Relaxed structures from a DFT study of these cases:
- MoO2Cl2 adsorbed on a full inhibitor layer of acetylacetone (enol) (bound by Hacac → C5H7O2* + ½ H2; 2.5 per nm²) on bare Ru(0001)
- the reaction [C5H6O2]H* + MoO2Cl2 → [C5H6O2]MoOCl2(OH)* at a full inhibitor layer of acetylacetone (enol) (bound by Hacac → C5H7O2* + ½ H2; 2.5 per nm²) on bare Ru(0001)
- the reaction MoO2Cl2 → MoO2Cl* + Cl* at a full inhibitor layer of acetylacetone (enol) (bound by Hacac → C5H7O2* + ½ H2; 2.5 per nm²) on bare Ru(0001)
- the reaction MoO2Cl2 → MoOCl2* + O* at a full inhibitor layer of acetylacetone (enol) (bound by Hacac → C5H7O2* + ½ H2; 2.5 per nm²) on bare Ru(0001)
- MoO2Cl2 adsorbed on a full inhibitor layer of acetylacetone (enol) (bound by Hacac → C5H7O2* + ½ H2; 2.5 per nm²), less one molecule per cell, on bare Ru(0001)
- the reaction MoO2Cl2 → MoO2Cl* + Cl* at a full inhibitor layer of acetylacetone (enol) (bound by Hacac → C5H7O2* + ½ H2; 2.5 per nm²), less one molecule per cell, on bare Ru(0001)

They can include metastable forms and reference structures, such as a clean host or a free molecule. Learned potentials proposed many of the starting structures, and made any amorphous part.

A slab (C20Cl2H28MoO10Ru100, net moment 1 μB), relaxed in r2SCAN+rVV10 with the first 50 atoms held:
161
Lattice="13.485 0 0 -6.7425 11.6784 0 0 0 27.5" pbc="T T F"
Ru 0 1.557 6
Ru 2.697 1.557 6
Ru 5.394 1.557 6
Ru 8.091 1.557 6
Ru 10.788 1.557 6
Ru -1.349 3.893 6
Ru 1.348 3.893 6
Ru 4.045 3.893 6
Ru 6.742 3.893 6
Ru 9.439 3.893 6
Ru -2.697 6.229 6
Ru 0 6.229 6
Ru 2.697 6.229 6
Ru 5.394 6.229 6
Ru 8.091 6.229 6
Ru -4.046 8.564 6
Ru -1.349 8.564 6
Ru 1.348 8.564 6
Ru 4.045 8.564 6
Ru 6.742 8.564 6
Ru -5.394 10.9 6
Ru -2.697 10.9 6
Ru 0 10.9 6
Ru 2.697 10.9 6
Ru 5.394 10.9 6
Ru 1.348 0.779 8.126
Ru 4.045 0.779 8.126
Ru 6.742 0.779 8.126
Ru 9.439 0.779 8.126
Ru 12.136 0.779 8.126
Ru 0 3.114 8.126
Ru 2.697 3.114 8.126
Ru 5.394 3.114 8.126
Ru 8.091 3.114 8.126
Ru 10.788 3.114 8.126
Ru -1.349 5.45 8.126
Ru 1.348 5.45 8.126
Ru 4.045 5.45 8.126
Ru 6.742 5.45 8.126
Ru 9.439 5.45 8.126
Ru -2.697 7.786 8.126
Ru 0 7.786 8.126
Ru 2.697 7.786 8.126
Ru 5.394 7.786 8.126
Ru 8.091 7.786 8.126
Ru -4.046 10.121 8.126
Ru -1.349 10.121 8.126
Ru 1.348 10.121 8.126
Ru 4.045 10.121 8.126
Ru 6.742 10.121 8.126
Ru -0.001 1.554 10.243
Ru 2.684 1.556 10.241
Ru 5.407 1.553 10.243
Ru 1.358 3.896 10.241
Ru 2.711 6.215 10.246
Ru 5.393 6.225 10.237
Ru -4.046 8.558 10.249
Ru 1.347 8.572 10.246
Ru -2.703 10.888 10.245
Ru 0.009 10.905 10.246
Ru 2.706 10.91 10.238
Ru 5.388 10.901 10.25
Ru 8.1 1.555 10.257
Ru 10.792 1.555 10.258
Ru -1.342 3.897 10.253
Ru 4.035 3.896 10.25
Ru 6.745 3.892 10.252
Ru 9.443 3.896 10.26
Ru -2.701 6.223 10.252
Ru 0.011 6.219 10.262
Ru 8.097 6.229 10.255
Ru -1.344 8.564 10.254
Ru 4.044 8.558 10.261
Ru 6.739 8.566 10.273
Ru -5.402 10.898 10.268
Ru 1.312 0.795 12.319
Ru 4.03 0.798 12.258
Ru 6.735 0.77 12.302
Ru 12.152 0.769 12.273
Ru 2.733 3.046 12.33
Ru -0.001 3.105 12.269
Ru 5.415 3.11 12.253
Ru 8.076 3.12 12.311
Ru 10.85 3.112 12.298
Ru -1.327 5.44 12.276
Ru 6.746 5.425 12.271
Ru -2.652 7.78 12.298
Ru 0 7.778 12.264
Ru 2.675 7.798 12.291
Ru 5.37 7.769 12.315
Ru 8.072 7.774 12.322
Ru -4.041 10.119 12.305
Ru -1.377 10.127 12.29
Ru 1.359 10.101 12.314
Ru 4.064 10.128 12.275
Ru 6.693 10.135 12.339
Ru 9.505 0.807 12.425
Ru 4.095 5.383 12.445
Ru 9.468 5.436 12.351
Ru 1.309 5.453 12.359
H 3.921 0.878 14.148
C 3.526 1.961 14.175
H 6.524 10.651 14.258
O 6.923 0.561 14.433
O 1.38 1.005 14.437
C 9.43 1.926 14.423
H 11.074 3.413 14.379
C 4.832 5.886 14.437
C 2.337 6.255 14.447
C -3.965 7.039 14.413
O 2.567 7.566 14.381
O -2.804 7.728 14.419
C -5.281 9.181 14.437
O -4.175 9.924 14.415
O -1.556 10.293 14.352
O 8.259 2.711 14.497
H 6.902 5.195 14.515
C 3.499 5.395 14.536
C 9.636 5.622 14.518
C 1.011 5.754 14.542
O 5.041 7.291 14.496
C 8.269 7.754 14.466
C 1.32 10.086 14.496
C 1.308 11.507 14.456
C 9.309 0.522 14.564
H 7.52 2.031 14.602
H 4.089 7.651 14.57
H -1.051 11.101 14.614
H 4.281 2.511 14.741
H 0.258 6.486 14.832
H 2.256 9.671 14.846
C 2.274 1.828 14.894
H 3.344 4.407 14.942
H -2.879 5.332 14.909
H 7.426 7.248 14.912
H 0.452 9.564 14.875
C 6.972 9.858 14.935
C 10.619 2.614 15.005
H 0.887 4.772 14.989
H 8.809 5.083 14.968
H 3.402 11.652 14.984
C 5.959 5.141 15.084
H 11.404 1.896 15.221
H 5.719 4.082 15.182
H 6.194 9.148 15.197
H 0.254 1.138 15.532
Mo -2.45 9.305 15.82
H 7.262 10.457 15.805
H 10.322 3.121 15.93
C 2.018 2.516 16.113
H 6.164 5.558 16.077
O -0.1 1.527 16.389
O -1.137 8.486 16.445
H 2.792 3.133 16.544
C 0.852 2.347 16.814
Cl -2.477 11.369 16.916
Cl -4.151 8.522 17.255
H -0.406 3.563 18.006
C 0.544 3.03 18.092
H 1.323 3.735 18.371
H 0.431 2.286 18.885

A slab (C15Cl2H21MoO8Ru100), relaxed in r2SCAN+rVV10 with the first 50 atoms held:
147
Lattice="13.485 0 0 -6.7425 11.6784 0 0 0 25" pbc="T T F"
Ru 0 1.557 6
Ru 2.697 1.557 6
Ru 5.394 1.557 6
Ru 8.091 1.557 6
Ru 10.788 1.557 6
Ru -1.349 3.893 6
Ru 1.348 3.893 6
Ru 4.045 3.893 6
Ru 6.742 3.893 6
Ru 9.439 3.893 6
Ru -2.697 6.229 6
Ru 0 6.229 6
Ru 2.697 6.229 6
Ru 5.394 6.229 6
Ru 8.091 6.229 6
Ru -4.046 8.564 6
Ru -1.349 8.564 6
Ru 1.348 8.564 6
Ru 4.045 8.564 6
Ru 6.742 8.564 6
Ru -5.394 10.9 6
Ru -2.697 10.9 6
Ru 0 10.9 6
Ru 2.697 10.9 6
Ru 5.394 10.9 6
Ru 1.348 0.779 8.126
Ru 4.045 0.779 8.126
Ru 6.742 0.779 8.126
Ru 9.439 0.779 8.126
Ru 12.136 0.779 8.126
Ru 0 3.114 8.126
Ru 2.697 3.114 8.126
Ru 5.394 3.114 8.126
Ru 8.091 3.114 8.126
Ru 10.788 3.114 8.126
Ru -1.349 5.45 8.126
Ru 1.348 5.45 8.126
Ru 4.045 5.45 8.126
Ru 6.742 5.45 8.126
Ru 9.439 5.45 8.126
Ru -2.697 7.786 8.126
Ru 0 7.786 8.126
Ru 2.697 7.786 8.126
Ru 5.394 7.786 8.126
Ru 8.091 7.786 8.126
Ru -4.046 10.121 8.126
Ru -1.349 10.121 8.126
Ru 1.348 10.121 8.126
Ru 4.045 10.121 8.126
Ru 6.742 10.121 8.126
Ru 2.688 1.543 10.248
Ru -0.004 1.556 10.228
Ru 5.391 1.557 10.228
Ru 4.049 3.907 10.224
Ru -2.708 6.225 10.245
Ru 2.703 6.227 10.242
Ru 5.401 6.232 10.235
Ru -1.351 8.567 10.25
Ru 1.348 8.578 10.243
Ru -5.393 10.897 10.242
Ru 0.006 10.911 10.236
Ru 2.718 10.903 10.23
Ru 8.103 1.55 10.263
Ru 10.787 1.543 10.273
Ru -1.348 3.894 10.256
Ru 1.349 3.905 10.266
Ru 6.749 3.896 10.27
Ru 9.441 3.891 10.259
Ru 0.008 6.224 10.256
Ru 8.088 6.236 10.257
Ru -4.048 8.554 10.254
Ru 4.047 8.566 10.271
Ru 6.745 8.565 10.273
Ru -2.705 10.909 10.26
Ru 5.379 10.908 10.269
Ru 1.338 0.752 12.312
Ru 6.687 0.773 12.267
Ru 12.191 0.776 12.34
Ru 0.002 3.093 12.312
Ru 2.743 3.111 12.265
Ru 5.373 3.117 12.26
Ru 8.086 3.104 12.316
Ru 10.802 3.111 12.272
Ru -1.333 5.437 12.268
Ru 6.743 5.432 12.282
Ru 9.475 5.414 12.343
Ru -2.655 7.758 12.281
Ru -0.01 7.785 12.254
Ru 2.679 7.829 12.29
Ru 5.383 7.784 12.318
Ru -4.025 10.124 12.305
Ru -1.348 10.137 12.267
Ru 1.293 10.109 12.307
Ru 4.061 10.136 12.295
Ru 6.706 10.13 12.294
Ru 3.995 0.825 12.376
Ru 4.083 5.422 12.403
Ru 1.311 5.486 12.352
Ru 8.069 7.809 12.407
Ru 9.465 0.81 12.492
O 3.918 2.274 13.928
O 6.634 0.645 14.353
C 4.813 5.88 14.423
C 2.34 6.367 14.43
C -3.828 6.855 14.446
O -2.732 7.618 14.393
O 2.621 7.673 14.392
O -4.076 9.654 14.416
C 0.622 10.055 14.399
C 0.897 11.456 14.419
C 9.241 1.714 14.516
Cl -0.149 1.82 14.499
H 7.334 2.003 14.544
O 8.142 2.618 14.484
H 6.843 5.046 14.514
C 9.807 5.442 14.51
C 3.462 5.452 14.496
C 0.991 5.918 14.498
O 5.083 7.273 14.492
C 8.244 8.911 14.463
H -3.323 8.955 14.511
H 6.777 10.537 14.474
C 8.975 0.314 14.578
Mo 2.336 1.424 14.632
C 8.366 7.506 14.561
H 4.15 7.678 14.579
H -0.426 9.818 14.625
H 10.906 3.084 14.817
H -2.682 5.138 14.822
H 0.263 6.691 14.753
H 3.268 4.465 14.893
H 1.331 9.381 14.871
H 9.006 4.871 14.969
H 0.816 4.957 14.97
H 7.547 6.957 15
H 2.979 11.349 15.031
H 5.553 4.012 15.132
C 5.883 5.05 15.062
C 7.107 9.663 15.074
H 6.259 9.009 15.25
C 10.36 2.284 15.325
O 2.646 0.137 15.649
H 11.071 1.504 15.579
H 7.458 10.103 16.014
H 6.093 5.428 16.071
H 9.945 2.705 16.247
Cl 2.05 3.076 16.333

A slab (C15Cl2H21MoO8Ru100), relaxed in r2SCAN+rVV10 with the first 50 atoms held:
147
Lattice="13.485 0 0 -6.7425 11.6784 0 0 0 25" pbc="T T F"
Ru 0 1.557 6
Ru 2.697 1.557 6
Ru 5.394 1.557 6
Ru 8.091 1.557 6
Ru 10.788 1.557 6
Ru -1.349 3.893 6
Ru 1.348 3.893 6
Ru 4.045 3.893 6
Ru 6.742 3.893 6
Ru 9.439 3.893 6
Ru -2.697 6.229 6
Ru 0 6.229 6
Ru 2.697 6.229 6
Ru 5.394 6.229 6
Ru 8.091 6.229 6
Ru -4.046 8.564 6
Ru -1.349 8.564 6
Ru 1.348 8.564 6
Ru 4.045 8.564 6
Ru 6.742 8.564 6
Ru -5.394 10.9 6
Ru -2.697 10.9 6
Ru 0 10.9 6
Ru 2.697 10.9 6
Ru 5.394 10.9 6
Ru 1.348 0.779 8.126
Ru 4.045 0.779 8.126
Ru 6.742 0.779 8.126
Ru 9.439 0.779 8.126
Ru 12.136 0.779 8.126
Ru 0 3.114 8.126
Ru 2.697 3.114 8.126
Ru 5.394 3.114 8.126
Ru 8.091 3.114 8.126
Ru 10.788 3.114 8.126
Ru -1.349 5.45 8.126
Ru 1.348 5.45 8.126
Ru 4.045 5.45 8.126
Ru 6.742 5.45 8.126
Ru 9.439 5.45 8.126
Ru -2.697 7.786 8.126
Ru 0 7.786 8.126
Ru 2.697 7.786 8.126
Ru 5.394 7.786 8.126
Ru 8.091 7.786 8.126
Ru -4.046 10.121 8.126
Ru -1.349 10.121 8.126
Ru 1.348 10.121 8.126
Ru 4.045 10.121 8.126
Ru 6.742 10.121 8.126
Ru 2.69 1.55 10.24
Ru 5.392 1.564 10.247
Ru 10.789 1.55 10.246
Ru -1.351 3.892 10.247
Ru 4.057 3.906 10.219
Ru -2.71 6.23 10.25
Ru 2.709 6.214 10.248
Ru 5.401 6.223 10.239
Ru -1.348 8.568 10.249
Ru 1.348 8.574 10.24
Ru -5.401 10.888 10.243
Ru 0.013 10.909 10.235
Ru 2.711 10.9 10.219
Ru 0.001 1.558 10.259
Ru 8.1 1.553 10.254
Ru 1.356 3.897 10.264
Ru 6.744 3.89 10.284
Ru 9.434 3.897 10.265
Ru 0.006 6.213 10.258
Ru 8.085 6.236 10.264
Ru -4.049 8.554 10.255
Ru 4.049 8.56 10.258
Ru 6.748 8.564 10.27
Ru -2.706 10.899 10.254
Ru 5.386 10.906 10.255
Ru 1.326 0.723 12.323
Ru 12.126 0.743 12.274
Ru 4.063 0.785 12.287
Ru 6.716 0.769 12.274
Ru 2.659 3.116 12.296
Ru 5.354 3.082 12.3
Ru 8.095 3.106 12.322
Ru 10.796 3.101 12.268
Ru -1.349 5.445 12.265
Ru 6.74 5.43 12.296
Ru 9.475 5.431 12.344
Ru -2.648 7.781 12.29
Ru -0.005 7.774 12.258
Ru 2.693 7.829 12.278
Ru 5.39 7.774 12.307
Ru -4.034 10.119 12.292
Ru -1.347 10.139 12.257
Ru 1.304 10.102 12.307
Ru 4.07 10.137 12.275
Ru 6.686 10.131 12.295
Ru -0.034 3.134 12.373
Ru 4.076 5.404 12.449
Ru 1.314 5.509 12.358
Ru 8.078 7.808 12.411
Ru 9.494 0.797 12.457
O 6.79 0.636 14.36
O 1.319 0.716 14.402
Cl 4.249 1.98 14.447
O -0.094 3.135 14.449
C 4.864 5.935 14.429
C 2.403 6.464 14.449
O -2.726 7.733 14.4
O 2.721 7.756 14.385
C 0.775 10.055 14.435
C 1.054 11.451 14.427
C 9.386 1.715 14.456
Mo 1.567 2.457 14.481
O 8.289 2.616 14.508
H 11.002 3.178 14.547
H 6.896 5.11 14.525
C 9.833 5.542 14.503
C 1.024 6.098 14.474
C -3.81 6.961 14.454
O 5.141 7.329 14.458
H 4.202 7.74 14.549
C 8.235 9.012 14.471
H -3.341 9.124 14.54
O -4.102 9.802 14.452
H 6.644 10.533 14.453
C 9.133 0.314 14.56
H 7.486 1.996 14.58
C 3.505 5.527 14.554
C 8.384 7.606 14.57
H 0.36 6.942 14.686
H -0.263 9.821 14.689
H -2.651 5.246 14.817
H 1.504 9.388 14.883
H 3.317 4.578 15.032
H 9.044 4.967 14.979
H 0.728 5.192 14.992
H 7.568 7.052 15.008
H 3.158 11.353 14.983
H 11.412 1.573 15.132
C 10.606 2.304 15.085
C 5.948 5.144 15.097
C 7.065 9.717 15.074
H 5.634 4.112 15.242
H 6.277 9.009 15.31
H 7.409 10.232 15.976
H 10.369 2.657 16.096
H 6.181 5.591 16.07
Cl 2.05 3.213 16.661

A slab (C15Cl2H21MoO8Ru100), relaxed in r2SCAN+rVV10 with the first 50 atoms held:
147
Lattice="13.485 0 0 -6.7425 11.6784 0 0 0 25" pbc="T T F"
Ru 0 1.557 6
Ru 2.697 1.557 6
Ru 5.394 1.557 6
Ru 8.091 1.557 6
Ru 10.788 1.557 6
Ru -1.349 3.893 6
Ru 1.348 3.893 6
Ru 4.045 3.893 6
Ru 6.742 3.893 6
Ru 9.439 3.893 6
Ru -2.697 6.229 6
Ru 0 6.229 6
Ru 2.697 6.229 6
Ru 5.394 6.229 6
Ru 8.091 6.229 6
Ru -4.046 8.564 6
Ru -1.349 8.564 6
Ru 1.348 8.564 6
Ru 4.045 8.564 6
Ru 6.742 8.564 6
Ru -5.394 10.9 6
Ru -2.697 10.9 6
Ru 0 10.9 6
Ru 2.697 10.9 6
Ru 5.394 10.9 6
Ru 1.348 0.779 8.126
Ru 4.045 0.779 8.126
Ru 6.742 0.779 8.126
Ru 9.439 0.779 8.126
Ru 12.136 0.779 8.126
Ru 0 3.114 8.126
Ru 2.697 3.114 8.126
Ru 5.394 3.114 8.126
Ru 8.091 3.114 8.126
Ru 10.788 3.114 8.126
Ru -1.349 5.45 8.126
Ru 1.348 5.45 8.126
Ru 4.045 5.45 8.126
Ru 6.742 5.45 8.126
Ru 9.439 5.45 8.126
Ru -2.697 7.786 8.126
Ru 0 7.786 8.126
Ru 2.697 7.786 8.126
Ru 5.394 7.786 8.126
Ru 8.091 7.786 8.126
Ru -4.046 10.121 8.126
Ru -1.349 10.121 8.126
Ru 1.348 10.121 8.126
Ru 4.045 10.121 8.126
Ru 6.742 10.121 8.126
Ru 2.687 1.543 10.248
Ru -0.004 1.556 10.229
Ru 5.391 1.558 10.228
Ru 4.05 3.907 10.224
Ru -2.708 6.225 10.245
Ru 2.703 6.227 10.242
Ru 5.401 6.232 10.235
Ru 1.347 8.578 10.243
Ru -5.393 10.897 10.243
Ru 0.005 10.911 10.236
Ru 2.718 10.904 10.231
Ru 10.788 1.543 10.273
Ru 8.103 1.55 10.262
Ru -1.348 3.895 10.255
Ru 1.349 3.905 10.266
Ru 6.749 3.896 10.269
Ru 9.441 3.892 10.26
Ru 0.008 6.224 10.256
Ru 8.088 6.236 10.257
Ru -4.048 8.554 10.253
Ru -1.351 8.567 10.25
Ru 4.047 8.566 10.271
Ru 6.746 8.565 10.273
Ru -2.705 10.909 10.259
Ru 5.379 10.908 10.27
Ru 1.341 0.753 12.311
Ru 6.688 0.773 12.267
Ru 12.192 0.777 12.34
Ru 0.003 3.093 12.311
Ru 2.743 3.112 12.264
Ru 5.373 3.116 12.26
Ru 8.085 3.104 12.315
Ru 10.802 3.111 12.273
Ru -1.333 5.436 12.268
Ru 6.743 5.432 12.281
Ru 9.475 5.415 12.344
Ru -2.655 7.758 12.282
Ru -0.01 7.786 12.255
Ru 2.679 7.829 12.289
Ru 5.383 7.783 12.317
Ru -4.024 10.124 12.304
Ru -1.349 10.137 12.266
Ru 1.292 10.109 12.309
Ru 4.059 10.136 12.295
Ru 6.707 10.13 12.296
Ru 3.995 0.824 12.376
Ru 4.084 5.422 12.403
Ru 1.312 5.487 12.351
Ru 8.069 7.807 12.404
Ru 9.466 0.809 12.488
O 3.925 2.271 13.928
O 6.639 0.642 14.353
C 4.812 5.88 14.424
C 2.34 6.366 14.431
C -3.833 6.857 14.448
O -2.736 7.621 14.393
O 2.62 7.671 14.392
O -4.078 9.656 14.415
C 0.634 10.055 14.406
H 6.753 10.528 14.439
C 0.905 11.456 14.419
C 9.242 1.719 14.511
Cl -0.146 1.806 14.498
H 7.335 2 14.543
O 8.141 2.619 14.482
H 6.843 5.047 14.517
C 9.802 5.445 14.513
C 3.462 5.451 14.496
C 0.991 5.918 14.498
O 5.083 7.273 14.492
C 8.241 8.914 14.459
H -3.326 8.955 14.511
C 8.981 0.318 14.576
Mo 2.341 1.423 14.632
C 8.362 7.509 14.559
H 4.149 7.677 14.579
H -0.412 9.814 14.635
H 10.914 3.086 14.79
H -2.687 5.14 14.826
H 0.263 6.69 14.754
H 3.268 4.465 14.893
H 1.348 9.384 14.874
H 9 4.874 14.97
H 0.815 4.955 14.969
H 7.542 6.96 14.997
H 2.989 11.356 15.029
H 5.553 4.012 15.133
C 5.882 5.05 15.065
C 7.1 9.67 15.055
C 10.365 2.294 15.309
H 6.26 9.012 15.252
O 2.646 0.135 15.649
H 11.074 1.515 15.57
H 7.451 10.139 15.98
H 6.091 5.428 16.073
H 9.957 2.728 16.228
Cl 2.044 3.077 16.329

A slab (C15Cl2H21MoO8Ru100), relaxed in r2SCAN+rVV10 with the first 50 atoms held:
147
Lattice="13.485 0 0 -6.7425 11.6784 0 0 0 25" pbc="T T F"
Ru 0 1.557 6
Ru 2.697 1.557 6
Ru 5.394 1.557 6
Ru 8.091 1.557 6
Ru 10.788 1.557 6
Ru -1.349 3.893 6
Ru 1.348 3.893 6
Ru 4.045 3.893 6
Ru 6.742 3.893 6
Ru 9.439 3.893 6
Ru -2.697 6.229 6
Ru 0 6.229 6
Ru 2.697 6.229 6
Ru 5.394 6.229 6
Ru 8.091 6.229 6
Ru -4.046 8.564 6
Ru -1.349 8.564 6
Ru 1.348 8.564 6
Ru 4.045 8.564 6
Ru 6.742 8.564 6
Ru -5.394 10.9 6
Ru -2.697 10.9 6
Ru 0 10.9 6
Ru 2.697 10.9 6
Ru 5.394 10.9 6
Ru 1.348 0.779 8.126
Ru 4.045 0.779 8.126
Ru 6.742 0.779 8.126
Ru 9.439 0.779 8.126
Ru 12.136 0.779 8.126
Ru 0 3.114 8.126
Ru 2.697 3.114 8.126
Ru 5.394 3.114 8.126
Ru 8.091 3.114 8.126
Ru 10.788 3.114 8.126
Ru -1.349 5.45 8.126
Ru 1.348 5.45 8.126
Ru 4.045 5.45 8.126
Ru 6.742 5.45 8.126
Ru 9.439 5.45 8.126
Ru -2.697 7.786 8.126
Ru 0 7.786 8.126
Ru 2.697 7.786 8.126
Ru 5.394 7.786 8.126
Ru 8.091 7.786 8.126
Ru -4.046 10.121 8.126
Ru -1.349 10.121 8.126
Ru 1.348 10.121 8.126
Ru 4.045 10.121 8.126
Ru 6.742 10.121 8.126
Ru 0.004 1.547 10.22
Ru 2.685 1.551 10.249
Ru -1.357 3.898 10.232
Ru -2.712 6.23 10.247
Ru 2.714 6.224 10.247
Ru 5.397 6.226 10.239
Ru -1.347 8.569 10.25
Ru 1.35 8.572 10.241
Ru -5.403 10.895 10.228
Ru 0.007 10.909 10.233
Ru 2.71 10.91 10.25
Ru 5.394 1.563 10.251
Ru 8.104 1.553 10.26
Ru 10.781 1.551 10.268
Ru 1.371 3.896 10.255
Ru 4.043 3.893 10.263
Ru 6.743 3.889 10.254
Ru 9.434 3.894 10.262
Ru 0.011 6.223 10.254
Ru 8.087 6.24 10.254
Ru -4.052 8.548 10.253
Ru 4.044 8.562 10.262
Ru 6.747 8.564 10.281
Ru -2.703 10.907 10.257
Ru 5.395 10.901 10.264
Ru 4.089 0.753 12.323
Ru 6.729 0.793 12.292
Ru 12.15 0.78 12.316
Ru -0.017 3.11 12.253
Ru 2.675 3.128 12.337
Ru 5.429 3.117 12.272
Ru 8.07 3.13 12.289
Ru 10.805 3.11 12.286
Ru 6.755 5.411 12.281
Ru 9.468 5.416 12.347
Ru -1.337 5.462 12.26
Ru 1.316 5.481 12.334
Ru -2.651 7.781 12.291
Ru -0.009 7.785 12.254
Ru 2.679 7.819 12.294
Ru 5.38 7.78 12.317
Ru -4.039 10.103 12.287
Ru -1.344 10.122 12.256
Ru 1.326 10.109 12.308
Ru 4.073 10.125 12.282
Ru 6.702 10.136 12.308
Ru 1.308 0.728 12.35
Ru 9.454 0.767 12.384
Ru 4.099 5.393 12.45
Ru 8.072 7.828 12.439
Cl -1.273 2.452 14.231
O 4.016 0.647 14.384
O 6.789 0.622 14.377
O 2.384 2.998 14.401
O 2.624 7.646 14.396
O -2.714 7.7 14.403
C 1.004 10.128 14.449
C 1.138 11.547 14.434
Mo 2.334 1.228 14.459
C 9.876 5.486 14.497
C 1.056 5.836 14.503
C 4.871 5.916 14.451
C 2.389 6.335 14.45
C -3.779 6.906 14.459
O 5.101 7.313 14.483
C 8.204 8.921 14.463
O -4.148 9.762 14.471
H 6.91 5.108 14.568
C 3.536 5.465 14.561
C 8.402 7.522 14.578
H 4.157 7.693 14.568
H -3.366 9.124 14.574
H 6.703 10.497 14.608
H 0.005 9.792 14.732
C 9.138 0.536 14.761
H 7.297 1.938 14.796
H -2.604 5.172 14.779
H 0.301 6.571 14.782
H 0.922 4.848 14.934
H 1.803 9.556 14.905
H 3.368 4.478 14.962
H 9.088 4.913 14.979
H 7.606 6.949 15.027
C 5.954 5.121 15.116
C 7.038 9.579 15.121
H 3.228 11.584 15.051
O 8.008 2.562 15.228
H 5.641 4.081 15.207
H 6.21 8.888 15.21
C 9.065 1.791 15.377
H 6.152 5.525 16.117
H 7.353 9.914 16.113
H 10.322 3.309 16.204
Cl 1.165 0.802 16.404
H 10.924 1.649 16.437
C 10.038 2.273 16.384
H 9.521 2.245 17.35
